Orthorhombic V2Pd2GeSi from first principles

This crystal was built from Ta2Ni2GeSi (Pmc21; itself a constructed crystal) by replacing Ni by Pd, then replacing Ta by V.

Method
The DFT code relaxed the cell in r2SCAN, with the DFT code's soft PAW datasets, plane waves to 500 eV, Gaussian smearing of 0.1 eV. A copy was also relaxed with the hybrid HSE06 and PBEsol.

Computing times, on virtual CPUs of a shared AMD EPYC server
Method | k-points | One run
r2SCAN | 8×4×5 | 4 min on 2 CPUs
PBEsol | 8×4×5 | 2.4 min on 1 CPU
r2SCAN+D3(BJ)-ATM | 8×4×5 | 6.4 min on 4 CPUs
HSEsol | 8×4×5 | 2.9 min on 12 CPUs
HSE06 | 8×4×5 | 2.9 min on 12 CPUs
PBEsol+DMFT (w2dynamics) | 10×6×6 | not given
One run is the wall time to compute the 12-atom cell from scratch, at fixed geometry with those k-points, plus any analysis of its bands, orbitals and charges, which differs between methods. DMFT's k-points and times are for primitive cells, which can have fewer atoms, and one run covers its bands and all the iterations of its loop.

r2SCAN tends to overstate a metal's moments. HSE06 tends to make a metal's bands too wide and its moments too large, so a GGA is often nearer to measurement. The density of states is a broadened average over interpolated bands, and can be 20% or more from the value at the Fermi level itself. Bulk V2Pd2GeSi was computed with parallel spins. At its relaxed geometry under PBEsol, the lower of two antiparallel starts ends within 15 meV per magnetic atom, so the true order is left open. That test may not hold for r2SCAN, which finds much larger moments.

Structure
The crystal is orthorhombic (Pmc21). Its primitive cell in POSCAR format:
V2Pd2GeSi
1.0
3.85 0 0
0 7.4287 0
0 0 6.0646
Si Pd Ge V
2 4 2 4
Direct
0.5 0.1281 0.7415
0.5 0.8719 0.2415
0 0.3028 0.6402
0 0.6972 0.1402
0.5 0.1799 0.3382
0.5 0.8201 0.8382
0 0.3746 0.2267
0 0.6254 0.7267
0 0.0667 0.0176
0 0.9333 0.5176
0.5 0.4321 0.9502
0.5 0.5679 0.4502

Properties
Property | r2SCAN | HSE06 | PBEsol
Formation energy (eV/atom) | −0.447 | n/a | −0.457
Spin moment per atom (μB) | 0.47 | 0.78 | 0.29
Volume per atom (Å³) | 14.45 | n/a | 14.02
Bulk modulus (GPa) | 130 | n/a | 186
Density of states within 0.4 eV of E_F (states/eV per atom) | 0.67 | 0.38 | 0.82
Shear modulus (GPa) | 71 | n/a | 75

It has no band gap in r2SCAN, and the states at the Fermi level are mainly V d. It has none in HSEsol or HSE06 either. Dynamical mean-field theory (PBEsol+DMFT in w2dynamics; U = 5.1 eV and J = 0.7 eV on Pd d; U = 4.9 eV and J = 0.64 eV on V d) describes the paramagnet at 600 K. Such results depend on U and J. The paramagnet is a metal whose quasiparticles are damped, so its mass enhancement is rough. It has a mass enhancement of 2.3 and unscreened d moments of up to 1.2 μB.

Stability
At 0 K, PBEsol finds no imaginary vibration at the zone centre.